Relaxed structures from a DFT study of the etch step (*O)2SiF2 + HCl(g) + H2O(g) → (*O)SiClF2 + *OH + H2O(g) (HCl breaking the Si-O back bond, with H2O as the proton's relay) on α-quartz SiO2(0001) with 9.7 geminal silanols per nm²

They can include metastable forms, forms that only their symmetry keeps from distorting, and reference structures, such as a clean host or a free molecule. Many lattices were held, and may come from another functional. Learned potentials proposed many of the starting structures, and made any amorphous part.

A slab (1 Cl, 2 F, 29 H, 83 O and 35 Si atoms), relaxed in r2SCAN+rVV10 with the first 56 atoms held:
150
Lattice="12.8783 0 0 -6.4392 11.153 0 0 0 27.5" pbc="T T F"
O 4.898 0.035 6
H 0.004 0.703 6.009
O 0.299 1.628 6
H 8.283 2.296 6.009
O 8.578 3.221 6
H 3.683 3.89 6.009
O 3.978 4.815 6
H -0.916 5.483 6.009
O -0.621 6.408 6
H 7.363 7.076 6.009
O 7.658 8.001 6
H 2.764 8.669 6.009
O 3.058 9.595 6
H -1.836 10.263 6.009
H 6.634 0.006 6.192
H 2.035 1.599 6.192
H 10.314 3.192 6.192
H 5.714 4.786 6.192
H 1.115 6.379 6.192
H -3.484 7.972 6.192
H 4.794 9.565 6.192
O 7.541 0.274 6.441
O 2.942 1.867 6.441
O -1.658 3.46 6.441
O 6.621 5.053 6.441
O 2.022 6.647 6.441
O -2.578 8.24 6.441
O 5.701 9.833 6.441
Si 4.106 0.968 7.098
Si -0.493 2.562 7.098
Si 7.786 4.155 7.098
Si 3.187 5.748 7.098
Si -1.413 7.341 7.098
Si 6.866 8.935 7.098
Si 2.267 10.528 7.098
O 9.677 0.513 7.697
O 5.077 2.107 7.697
O 0.478 3.7 7.697
O 8.757 5.293 7.697
O 4.157 6.887 7.697
O -0.442 8.48 7.697
O -5.042 10.073 7.697
O -0.869 1.538 8.291
O 7.41 3.131 8.291
O 2.81 4.724 8.291
O -1.789 6.317 8.291
O 6.49 7.911 8.291
O 1.891 9.504 8.291
O -2.709 11.097 8.291
Si 10.744 0.739 8.89
Si 6.144 2.333 8.89
Si 1.545 3.926 8.89
Si -3.054 5.519 8.89
Si 5.225 7.113 8.89
Si 0.625 8.706 8.89
Si -3.974 10.299 8.89
O 6.649 0.913 9.461
O 2.034 2.516 9.502
O 10.293 4.099 9.487
O 5.693 5.689 9.482
O 1.093 7.294 9.514
O -3.497 8.883 9.489
O 4.8 10.471 9.463
O 10.043 1.565 10.085
O 5.473 3.157 10.106
O 0.848 4.767 10.085
O 9.148 6.367 10.098
O 4.534 7.942 10.09
O -0.065 9.543 10.087
O -4.653 11.134 10.095
Si 1.725 1.473 10.699
Si 9.992 3.059 10.69
Si 5.423 4.658 10.696
Si 0.808 6.251 10.718
Si -3.768 7.861 10.714
Si 4.483 9.445 10.669
Si -0.102 11.042 10.668
O 4.861 0.137 11.273
O 0.251 1.678 11.32
O 8.53 3.282 11.336
O 3.011 9.69 11.282
O 3.96 4.841 11.359
O -0.631 6.474 11.418
O 7.666 8.11 11.399
O 7.429 0.111 11.839
O -1.764 3.269 11.831
O 6.552 4.914 11.825
O -2.625 8.109 11.834
O 5.591 9.668 11.822
O 2.833 1.681 11.869
O 1.951 6.447 11.851
Si 2.329 10.592 12.439
Si 4.165 0.985 12.451
Si -0.459 2.577 12.464
Si 7.855 4.218 12.474
Si 3.254 5.753 12.492
Si -1.353 7.405 12.537
Si 6.885 9.003 12.503
O 9.803 0.564 12.941
O 0.607 3.689 12.946
O 5.202 2.07 13.038
O 8.941 5.288 12.989
O 4.313 6.839 13.018
O -5.008 10.174 13.046
O -0.294 8.499 13.075
O 3.776 0.011 13.689
O 1.952 9.687 13.721
O -0.845 1.693 13.76
O 7.394 3.352 13.759
O 2.816 4.863 13.783
O -1.84 6.577 13.83
O 6.458 8.13 13.786
Si 10.75 0.819 14.245
Si 1.494 4.053 14.245
Si -3.931 10.349 14.216
Si 6.175 2.437 14.281
Si -3.006 5.551 14.306
Si 5.239 7.206 14.302
Si 0.716 8.826 14.303
O -2.097 4.291 14.801
F -3.46 8.973 14.799
O 4.955 10.661 14.895
O 6.933 1.231 15.034
O 2.132 2.752 15.001
O 6.021 5.961 14.977
O 1.414 7.543 15
H 4.294 3.27 15.12
H 10.366 3.463 15.123
H 0.981 6.673 15.145
H 4.514 9.829 15.144
H 6.576 0.329 15.213
H 1.562 1.99 15.168
H -0.374 4.788 15.19
O 0.59 4.986 15.228
H 5.618 5.108 15.221
H 8.929 1.595 15.295
O 9.89 1.755 15.279
O 5.242 3.319 15.322
H 3.341 7.831 15.308
O 4.294 8.038 15.342
F 1.849 0.002 15.415
H 8.001 6.194 15.353
O -0.03 9.807 15.37
O 8.951 6.083 15.511
H -0.599 9.461 16.083
H 3.363 1.33 16.663
O 4.248 0.979 16.812
H 4.835 1.744 16.861
H -2.031 10.634 17.515
Cl -1.88 9.361 17.846

A slab (1 Cl, 2 F, 27 H, 82 O and 35 Si atoms), relaxed in r2SCAN+rVV10 with the first 56 atoms held:
147
Lattice="12.8783 0 0 -6.4392 11.153 0 0 0 27.5" pbc="T T F"
O 4.898 0.035 6
H 0.004 0.703 6.009
O 0.299 1.628 6
H 8.283 2.296 6.009
O 8.578 3.221 6
H 3.683 3.89 6.009
O 3.978 4.815 6
H -0.916 5.483 6.009
O -0.621 6.408 6
H 7.363 7.076 6.009
O 7.658 8.001 6
H 2.764 8.669 6.009
O 3.058 9.595 6
H -1.836 10.263 6.009
H 6.634 0.006 6.192
H 2.035 1.599 6.192
H 10.314 3.192 6.192
H 5.714 4.786 6.192
H 1.115 6.379 6.192
H -3.484 7.972 6.192
H 4.794 9.565 6.192
O 7.541 0.274 6.441
O 2.942 1.867 6.441
O -1.658 3.46 6.441
O 6.621 5.053 6.441
O 2.022 6.647 6.441
O -2.578 8.24 6.441
O 5.701 9.833 6.441
Si 4.106 0.968 7.098
Si -0.493 2.562 7.098
Si 7.786 4.155 7.098
Si 3.187 5.748 7.098
Si -1.413 7.341 7.098
Si 6.866 8.935 7.098
Si 2.267 10.528 7.098
O 9.677 0.513 7.697
O 5.077 2.107 7.697
O 0.478 3.7 7.697
O 8.757 5.293 7.697
O 4.157 6.887 7.697
O -0.442 8.48 7.697
O -5.042 10.073 7.697
O -0.869 1.538 8.291
O 7.41 3.131 8.291
O 2.81 4.724 8.291
O -1.789 6.317 8.291
O 6.49 7.911 8.291
O 1.891 9.504 8.291
O -2.709 11.097 8.291
Si 10.744 0.739 8.89
Si 6.144 2.333 8.89
Si 1.545 3.926 8.89
Si -3.054 5.519 8.89
Si 5.225 7.113 8.89
Si 0.625 8.706 8.89
Si -3.974 10.299 8.89
O 6.625 0.91 9.476
O 2.047 2.522 9.512
O 10.302 4.107 9.497
O 5.71 5.694 9.476
O 1.084 7.287 9.495
O -3.473 8.889 9.481
O 4.788 10.468 9.473
O 10.054 1.57 10.087
O 5.474 3.162 10.101
O 0.859 4.765 10.093
O 9.141 6.384 10.092
O 4.493 7.929 10.069
O -0.062 9.538 10.094
O -4.653 11.138 10.089
Si 1.742 1.47 10.707
Si 10.007 3.061 10.695
Si 5.432 4.663 10.688
Si 0.828 6.255 10.712
Si -3.746 7.881 10.716
Si 4.438 9.426 10.66
Si -0.119 11.035 10.683
O 4.851 0.105 11.318
O 0.264 1.697 11.312
O 8.538 3.267 11.33
O 3.972 4.858 11.348
O 2.957 9.684 11.251
O -0.597 6.459 11.446
O 7.717 8.207 11.424
O -1.75 3.276 11.84
O 6.566 4.918 11.811
O 1.987 6.495 11.816
O -2.587 8.095 11.823
O 5.504 9.593 11.845
O 7.411 0.114 11.854
O 2.84 1.665 11.89
Si 2.316 10.589 12.427
Si 4.169 0.981 12.485
Si -0.437 2.586 12.465
Si 7.863 4.213 12.457
Si 3.282 5.796 12.468
Si -1.336 7.391 12.547
Si 6.872 9.055 12.514
O 9.813 0.547 12.917
O 5.209 2.084 13.04
O 0.636 3.676 12.979
O 8.966 5.275 12.954
O 4.352 6.869 12.994
O -5.162 10.339 13.03
O -0.29 8.488 13.113
H -5.695 10.896 13.617
O 3.824 0.02 13.75
O -0.825 1.661 13.736
O 1.966 9.691 13.725
O 7.409 3.365 13.753
O 2.822 4.934 13.76
O -1.835 6.56 13.839
O 6.51 8.128 13.786
Si 10.76 0.798 14.218
Si 6.189 2.453 14.282
Si 1.546 4.084 14.251
Si -2.994 5.51 14.279
Si 5.287 7.206 14.282
Si 0.757 8.801 14.308
O -2.078 4.254 14.77
O 4.999 10.644 14.848
O 6.986 1.219 14.961
O 2.269 2.844 15.025
O 6.044 5.943 14.951
O 1.464 7.517 14.986
H 10.387 3.427 15.097
H 1.032 6.645 15.134
H 4.578 9.799 15.101
H -0.352 4.782 15.169
O 0.608 4.981 15.242
H 5.628 5.088 15.182
Si -3.168 10.867 15.2
H 6.601 0.374 15.261
H 8.938 1.579 15.26
O 9.903 1.72 15.264
O 5.302 3.344 15.332
H 7.99 6.092 15.324
H 3.398 7.821 15.31
O 4.347 8.043 15.33
H 4.351 3.153 15.366
O 0.029 9.753 15.434
F 1.809 0.259 15.486
H 1.721 2.193 15.477
O 8.947 6.018 15.487
Cl -3.168 8.92 15.656
H -0.62 9.339 16.013
F 4.181 0.481 16.245

A slab (1 Cl, 2 F, 27 H, 82 O and 35 Si atoms), relaxed in r2SCAN+rVV10 with the first 56 atoms held:
147
Lattice="12.8783 0 0 -6.4392 11.153 0 0 0 27.5" pbc="T T F"
O 4.898 0.035 6
H 0.004 0.703 6.009
O 0.299 1.628 6
H 8.283 2.296 6.009
O 8.578 3.221 6
H 3.683 3.89 6.009
O 3.978 4.815 6
H -0.916 5.483 6.009
O -0.621 6.408 6
H 7.363 7.076 6.009
O 7.658 8.001 6
H 2.764 8.669 6.009
O 3.058 9.595 6
H -1.836 10.263 6.009
H 6.634 0.006 6.192
H 2.035 1.599 6.192
H 10.314 3.192 6.192
H 5.714 4.786 6.192
H 1.115 6.379 6.192
H -3.484 7.972 6.192
H 4.794 9.565 6.192
O 7.541 0.274 6.441
O 2.942 1.867 6.441
O -1.658 3.46 6.441
O 6.621 5.053 6.441
O 2.022 6.647 6.441
O -2.578 8.24 6.441
O 5.701 9.833 6.441
Si 4.106 0.968 7.098
Si -0.493 2.562 7.098
Si 7.786 4.155 7.098
Si 3.187 5.748 7.098
Si -1.413 7.341 7.098
Si 6.866 8.935 7.098
Si 2.267 10.528 7.098
O 9.677 0.513 7.697
O 5.077 2.107 7.697
O 0.478 3.7 7.697
O 8.757 5.293 7.697
O 4.157 6.887 7.697
O -0.442 8.48 7.697
O -5.042 10.073 7.697
O -0.869 1.538 8.291
O 7.41 3.131 8.291
O 2.81 4.724 8.291
O -1.789 6.317 8.291
O 6.49 7.911 8.291
O 1.891 9.504 8.291
O -2.709 11.097 8.291
Si 10.744 0.739 8.89
Si 6.144 2.333 8.89
Si 1.545 3.926 8.89
Si -3.054 5.519 8.89
Si 5.225 7.113 8.89
Si 0.625 8.706 8.89
Si -3.974 10.299 8.89
O 6.612 0.91 9.485
O 2.049 2.523 9.514
O 10.302 4.104 9.492
O 5.71 5.696 9.479
O 1.086 7.289 9.503
O -3.482 8.885 9.476
O 4.793 10.469 9.469
O 10.051 1.572 10.086
O 5.477 3.167 10.1
O 0.856 4.765 10.091
O 9.145 6.378 10.095
O 4.495 7.931 10.07
O -0.068 9.54 10.09
O -4.649 11.139 10.088
Si 1.747 1.47 10.707
Si 10.009 3.064 10.695
Si 5.439 4.666 10.693
Si 0.824 6.252 10.715
Si -3.747 7.877 10.711
Si 4.445 9.428 10.656
Si -0.124 11.032 10.692
O 2.965 9.69 11.245
O 4.853 0.093 11.349
O 0.27 1.69 11.317
O 8.55 3.287 11.347
O 3.978 4.858 11.355
O -0.606 6.453 11.439
O 7.71 8.179 11.419
O -1.742 3.278 11.834
O 6.574 4.927 11.814
O 1.98 6.479 11.827
O -2.584 8.109 11.81
O 5.514 9.6 11.84
O 7.416 0.113 11.854
O 2.844 1.668 11.893
Si 2.324 10.593 12.423
Si 4.179 1.004 12.497
Si -0.433 2.589 12.461
Si 7.875 4.238 12.47
Si 3.28 5.787 12.478
Si -1.33 7.408 12.532
Si 6.878 9.046 12.501
O 9.816 0.555 12.914
O 5.232 2.118 13.003
O 0.638 3.683 12.97
O 8.966 5.311 12.974
O 4.342 6.87 13.003
O -5.123 10.326 12.979
O -0.258 8.498 13.062
H -5.655 10.935 13.513
O -0.821 1.668 13.736
O 1.981 9.687 13.718
O 3.85 0.108 13.813
O 7.42 3.389 13.767
O 2.828 4.914 13.769
O -1.825 6.612 13.844
O 6.502 8.144 13.786
Si 10.755 0.817 14.219
Si 6.196 2.466 14.265
Si 1.542 4.072 14.252
Si -2.996 5.58 14.298
Si 5.281 7.219 14.286
Si 0.767 8.79 14.279
O -2.091 4.317 14.799
O 6.985 1.219 14.931
O 4.975 10.667 14.871
O 2.239 2.812 15.018
O 6.04 5.96 14.957
O 1.462 7.507 14.972
H 10.37 3.483 15.102
H 1.03 6.633 15.116
H 4.554 9.818 15.108
Si -3.268 10.74 15.144
H 6.593 0.372 15.217
H 8.932 1.615 15.24
O 9.896 1.762 15.244
H -0.356 4.788 15.171
O 0.608 4.977 15.241
H 5.626 5.106 15.189
F -3.287 9.175 15.187
H 4.343 3.147 15.338
O 5.296 3.333 15.325
H 7.999 6.195 15.338
H 3.39 7.829 15.306
O 4.338 8.056 15.331
F 1.703 0.132 15.394
H 1.678 2.157 15.447
O 0.01 9.733 15.39
O 8.957 6.135 15.491
H -0.47 9.315 16.11
Cl 4.175 0.257 16.778

A slab (1 Cl, 2 F, 27 H, 82 O and 35 Si atoms), relaxed in r2SCAN+rVV10 with the first 56 atoms held:
147
Lattice="12.8783 0 0 -6.4392 11.153 0 0 0 27.5" pbc="T T F"
O 4.898 0.035 6
H 0.004 0.703 6.009
O 0.299 1.628 6
H 8.283 2.296 6.009
O 8.578 3.221 6
H 3.683 3.89 6.009
O 3.978 4.815 6
H -0.916 5.483 6.009
O -0.621 6.408 6
H 7.363 7.076 6.009
O 7.658 8.001 6
H 2.764 8.669 6.009
O 3.058 9.595 6
H -1.836 10.263 6.009
H 6.634 0.006 6.192
H 2.035 1.599 6.192
H 10.314 3.192 6.192
H 5.714 4.786 6.192
H 1.115 6.379 6.192
H -3.484 7.972 6.192
H 4.794 9.565 6.192
O 7.541 0.274 6.441
O 2.942 1.867 6.441
O -1.658 3.46 6.441
O 6.621 5.053 6.441
O 2.022 6.647 6.441
O -2.578 8.24 6.441
O 5.701 9.833 6.441
Si 4.106 0.968 7.098
Si -0.493 2.562 7.098
Si 7.786 4.155 7.098
Si 3.187 5.748 7.098
Si -1.413 7.341 7.098
Si 6.866 8.935 7.098
Si 2.267 10.528 7.098
O 9.677 0.513 7.697
O 5.077 2.107 7.697
O 0.478 3.7 7.697
O 8.757 5.293 7.697
O 4.157 6.887 7.697
O -0.442 8.48 7.697
O -5.042 10.073 7.697
O -0.869 1.538 8.291
O 7.41 3.131 8.291
O 2.81 4.724 8.291
O -1.789 6.317 8.291
O 6.49 7.911 8.291
O 1.891 9.504 8.291
O -2.709 11.097 8.291
Si 10.744 0.739 8.89
Si 6.144 2.333 8.89
Si 1.545 3.926 8.89
Si -3.054 5.519 8.89
Si 5.225 7.113 8.89
Si 0.625 8.706 8.89
Si -3.974 10.299 8.89
O 6.608 0.908 9.486
O 2.046 2.525 9.52
O 10.303 4.105 9.493
O 5.712 5.696 9.479
O 1.093 7.29 9.498
O -3.48 8.888 9.482
O 4.796 10.468 9.465
O 10.053 1.571 10.087
O 5.479 3.167 10.102
O 0.855 4.769 10.09
O 9.146 6.378 10.095
O 4.49 7.929 10.067
O -0.07 9.537 10.092
O -4.655 11.141 10.083
Si 4.436 9.428 10.649
Si 1.741 1.468 10.71
Si 10.009 3.064 10.696
Si 5.439 4.666 10.692
Si 0.829 6.257 10.712
Si -3.754 7.876 10.714
Si -0.133 11.03 10.692
O 2.952 9.698 11.224
O 4.842 0.088 11.346
O 0.262 1.687 11.319
O 8.548 3.284 11.343
O 3.978 4.857 11.351
O -0.598 6.477 11.435
O 7.693 8.171 11.405
O -1.745 3.278 11.839
O 6.572 4.925 11.816
O 1.985 6.484 11.824
O -2.6 8.102 11.825
O 5.494 9.592 11.843
O 7.403 0.111 11.859
O 2.836 1.661 11.896
Si 2.318 10.591 12.412
Si 4.159 0.978 12.505
Si -0.439 2.582 12.467
Si 7.87 4.229 12.471
Si 3.281 5.786 12.475
Si -1.334 7.412 12.538
Si 6.868 9.046 12.489
O 9.807 0.555 12.905
O -5.117 10.32 12.937
O 5.209 2.08 13.042
O 0.636 3.67 12.98
O 8.96 5.296 12.983
O 4.348 6.863 13.003
O -0.283 8.515 13.091
H -5.601 10.927 13.514
O -0.834 1.662 13.74
O 1.993 9.671 13.701
O 3.796 0.054 13.791
O 7.407 3.371 13.758
O 2.827 4.909 13.761
O -1.813 6.586 13.836
O 6.503 8.152 13.785
Si 10.735 0.817 14.216
Si 6.19 2.454 14.281
Si 1.55 4.058 14.253
Si -2.996 5.576 14.301
Si 5.286 7.219 14.283
Si 0.782 8.783 14.282
O -2.105 4.311 14.821
O 1.479 7.479 14.932
O 4.939 10.667 14.886
O 6.996 1.221 14.955
O 2.271 2.802 15.008
O 6.051 5.961 14.954
H 10.353 3.475 15.112
H 1.037 6.616 15.101
H 4.523 9.809 15.1
H 8.913 1.613 15.241
O 9.877 1.766 15.236
H -0.346 4.766 15.183
H 5.638 5.107 15.188
Si -2.994 10.667 15.233
H 6.616 0.384 15.278
H 4.343 3.159 15.339
O 5.298 3.333 15.337
O 0.618 4.947 15.258
H 8 6.2 15.332
H 3.395 7.815 15.303
O 4.34 8.051 15.329
F -2.729 9.12 15.318
O 0.09 9.722 15.437
H 1.731 2.183 15.513
O 8.96 6.173 15.477
Cl -4.866 10.991 15.935
H -0.468 9.287 16.088
F 4.399 0.213 16.285

A slab (1 Cl, 2 F, 27 H, 82 O and 35 Si atoms), relaxed in r2SCAN+rVV10 with the first 56 atoms held:
147
Lattice="12.8783 0 0 -6.4392 11.153 0 0 0 27.5" pbc="T T F"
O 4.898 0.035 6
H 0.004 0.703 6.009
O 0.299 1.628 6
H 8.283 2.296 6.009
O 8.578 3.222 6
H 3.683 3.89 6.009
O 3.978 4.815 6
H -0.916 5.483 6.009
O -0.621 6.408 6
H 7.363 7.076 6.009
O 7.658 8.001 6
H 2.764 8.669 6.009
O 3.058 9.595 6
H -1.836 10.263 6.009
H 6.634 0.006 6.192
H 2.035 1.599 6.192
H 10.314 3.192 6.192
H 5.714 4.786 6.192
H 1.115 6.379 6.192
H -3.484 7.972 6.192
H 4.794 9.565 6.192
O 7.541 0.274 6.441
O 2.942 1.867 6.441
O -1.658 3.46 6.441
O 6.621 5.054 6.441
O 2.022 6.647 6.441
O -2.578 8.24 6.441
O 5.701 9.833 6.441
Si 4.106 0.968 7.098
Si -0.493 2.562 7.098
Si 7.786 4.155 7.098
Si 3.186 5.748 7.098
Si -1.413 7.342 7.098
Si 6.866 8.935 7.098
Si 2.267 10.528 7.098
O 9.677 0.514 7.697
O 5.077 2.107 7.697
O 0.478 3.7 7.697
O 8.757 5.293 7.697
O 4.157 6.887 7.697
O -0.442 8.48 7.697
O -5.042 10.073 7.697
O -0.869 1.538 8.291
O 7.41 3.131 8.291
O 2.81 4.724 8.291
O -1.789 6.317 8.291
O 6.49 7.911 8.291
O 1.891 9.504 8.291
O -2.709 11.097 8.291
Si 10.744 0.739 8.89
Si 6.144 2.333 8.89
Si 1.545 3.926 8.89
Si -3.054 5.519 8.89
Si 5.224 7.113 8.89
Si 0.625 8.706 8.89
Si -3.974 10.299 8.89
O 6.613 0.911 9.486
O 2.049 2.524 9.517
O 10.303 4.104 9.492
O 5.71 5.696 9.48
O 1.086 7.291 9.506
O -3.481 8.885 9.476
O 4.794 10.469 9.469
O 10.05 1.571 10.087
O 5.477 3.168 10.1
O 0.855 4.766 10.09
O 9.145 6.377 10.095
O 4.495 7.93 10.07
O -0.069 9.541 10.09
O -4.649 11.139 10.088
Si 1.746 1.469 10.709
Si 10.008 3.064 10.695
Si 5.438 4.666 10.693
Si 0.822 6.252 10.716
Si -3.749 7.876 10.711
Si 4.444 9.428 10.656
Si -0.124 11.032 10.693
O 2.964 9.691 11.245
O 0.268 1.689 11.318
O 8.549 3.288 11.345
O 4.852 0.094 11.351
O 3.977 4.858 11.355
O -0.61 6.454 11.437
O 7.707 8.177 11.415
O -1.744 3.277 11.836
O 6.572 4.927 11.816
O 1.976 6.475 11.832
O -2.588 8.108 11.812
O 5.513 9.599 11.84
O 7.415 0.113 11.855
O 2.841 1.665 11.895
Si 2.323 10.591 12.424
Si 4.178 1.004 12.499
Si -0.435 2.587 12.462
Si 7.875 4.239 12.47
Si 3.277 5.783 12.479
Si -1.333 7.408 12.532
Si 6.877 9.044 12.499
O 9.815 0.552 12.918
O 5.228 2.122 13.002
O 0.635 3.681 12.97
O 8.966 5.311 12.974
O 4.338 6.866 13.007
O -5.118 10.32 12.975
O -0.259 8.498 13.059
H -5.638 10.922 13.528
O -0.823 1.669 13.739
O 1.98 9.681 13.717
O 3.855 0.109 13.817
O 7.42 3.389 13.767
O 2.828 4.906 13.769
O -1.826 6.611 13.844
O 6.501 8.142 13.784
Si 10.756 0.814 14.221
Si 6.195 2.468 14.263
Si 1.539 4.068 14.252
Si -2.997 5.58 14.299
Si 5.279 7.219 14.286
Si 0.763 8.789 14.28
O -2.092 4.316 14.8
O 6.982 1.218 14.927
O 4.978 10.665 14.873
O 2.231 2.805 15.019
O 6.037 5.961 14.963
O 1.453 7.509 14.982
H 10.37 3.482 15.104
H 1.024 6.632 15.119
H 4.56 9.813 15.107
H 6.589 0.372 15.213
H 8.933 1.611 15.24
O 9.896 1.756 15.248
H -0.357 4.788 15.169
O 0.607 4.976 15.239
H 5.625 5.104 15.187
F -3.255 9.166 15.188
Si -3.251 10.731 15.15
H 4.347 3.147 15.343
O 5.298 3.336 15.325
H 7.998 6.196 15.337
H 3.39 7.834 15.307
O 4.338 8.061 15.33
F 1.713 0.106 15.399
O -0.004 9.731 15.385
H 1.667 2.154 15.451
O 8.954 6.131 15.491
H -0.408 9.316 16.151
Cl 4.18 0.258 16.785

A slab (1 Cl, 2 F, 27 H, 82 O and 35 Si atoms), relaxed in r2SCAN+rVV10 with the first 56 atoms held:
147
Lattice="12.8783 0 0 -6.4392 11.153 0 0 0 27.5" pbc="T T F"
O 4.898 0.035 6
H 0.004 0.703 6.009
O 0.299 1.628 6
H 8.283 2.296 6.009
O 8.578 3.221 6
H 3.683 3.89 6.009
O 3.978 4.815 6
H -0.916 5.483 6.009
O -0.621 6.408 6
H 7.363 7.076 6.009
O 7.658 8.001 6
H 2.764 8.669 6.009
O 3.058 9.595 6
H -1.836 10.263 6.009
H 6.634 0.006 6.192
H 2.035 1.599 6.192
H 10.314 3.192 6.192
H 5.714 4.786 6.192
H 1.115 6.379 6.192
H -3.484 7.972 6.192
H 4.794 9.565 6.192
O 7.541 0.274 6.441
O 2.942 1.867 6.441
O -1.658 3.46 6.441
O 6.621 5.053 6.441
O 2.022 6.647 6.441
O -2.578 8.24 6.441
O 5.701 9.833 6.441
Si 4.106 0.968 7.098
Si -0.493 2.562 7.098
Si 7.786 4.155 7.098
Si 3.187 5.748 7.098
Si -1.413 7.341 7.098
Si 6.866 8.935 7.098
Si 2.267 10.528 7.098
O 9.677 0.513 7.697
O 5.077 2.107 7.697
O 0.478 3.7 7.697
O 8.757 5.293 7.697
O 4.157 6.887 7.697
O -0.442 8.48 7.697
O -5.042 10.073 7.697
O -0.869 1.538 8.291
O 7.41 3.131 8.291
O 2.81 4.724 8.291
O -1.789 6.317 8.291
O 6.49 7.911 8.291
O 1.891 9.504 8.291
O -2.709 11.097 8.291
Si 10.744 0.739 8.89
Si 6.144 2.333 8.89
Si 1.545 3.926 8.89
Si -3.054 5.519 8.89
Si 5.225 7.113 8.89
Si 0.625 8.706 8.89
Si -3.974 10.299 8.89
O 6.627 0.913 9.477
O 2.027 2.507 9.485
O 10.29 4.106 9.502
O 5.688 5.685 9.47
O 1.078 7.284 9.503
O -3.481 8.879 9.459
O 4.814 10.492 9.511
O 10.025 1.571 10.072
O 5.463 3.165 10.089
O 0.828 4.747 10.078
O 9.139 6.381 10.089
O 4.581 7.956 10.109
O -0.067 9.539 10.086
O -4.627 11.128 10.116
Si 1.756 1.478 10.701
Si 9.987 3.056 10.696
Si 5.412 4.66 10.688
Si 0.771 6.232 10.694
Si -3.743 7.879 10.7
Si 4.537 9.45 10.718
Si -0.091 11.031 10.686
O 3.937 4.843 11.325
O 3.065 9.654 11.348
O 4.895 0.103 11.358
O 0.291 1.663 11.355
O 8.529 3.285 11.354
O -0.678 6.43 11.377
O 7.727 8.198 11.419
O 7.477 0.093 11.817
O 2.89 1.731 11.831
O -1.756 3.24 11.828
O 6.547 4.934 11.808
O 1.891 6.419 11.841
O -2.595 8.125 11.806
O 5.651 9.675 11.881
Si 4.251 1.112 12.436
Si -0.449 2.567 12.476
Si 7.861 4.263 12.461
Si 3.198 5.724 12.459
Si -1.341 7.397 12.497
Si 2.355 10.585 12.463
Si 6.888 8.92 12.59
O 5.334 2.256 12.831
O 9.829 0.564 12.949
O 8.965 5.344 12.922
O 0.59 3.7 12.962
O 4.201 6.839 13.003
O -0.234 8.467 12.982
O -5.078 9.925 13.512
O 6.415 7.857 13.689
O 3.94 0.326 13.829
O -0.838 1.702 13.784
O 7.426 3.474 13.808
O 2.799 4.835 13.756
O -1.823 6.618 13.825
O 1.949 9.716 13.767
Si 6.206 2.484 14.191
Si 10.754 0.834 14.26
Si 1.491 4.041 14.256
Si -3.022 5.612 14.264
Si 5.132 7.106 14.3
Si 0.685 8.84 14.261
H 3.334 0.821 14.399
O 6.987 1.209 14.805
O -2.164 4.34 14.809
O 4.956 10.679 14.928
H 6.574 0.352 15.043
O 2.175 2.746 14.986
O 5.813 5.85 15.042
O 1.387 7.588 15.01
Si -4.595 9.824 15.044
H 10.294 3.501 15.095
F -3.147 9.189 15.119
H 4.518 9.832 15.141
H 8.912 1.611 15.248
H 4.276 3.046 15.233
H -0.377 4.776 15.205
H 5.423 4.975 15.229
H 0.953 6.729 15.191
H -1.171 9.69 15.185
O 9.873 1.774 15.273
O 5.228 3.22 15.284
O 0.589 4.945 15.269
H 7.949 6.152 15.319
H 3.294 7.892 15.271
O 4.256 8.06 15.299
O -0.21 9.787 15.254
O 8.909 6.26 15.397
H 1.614 2.136 15.478
F 1.967 0.156 15.604
Cl 7.189 8.887 16.437
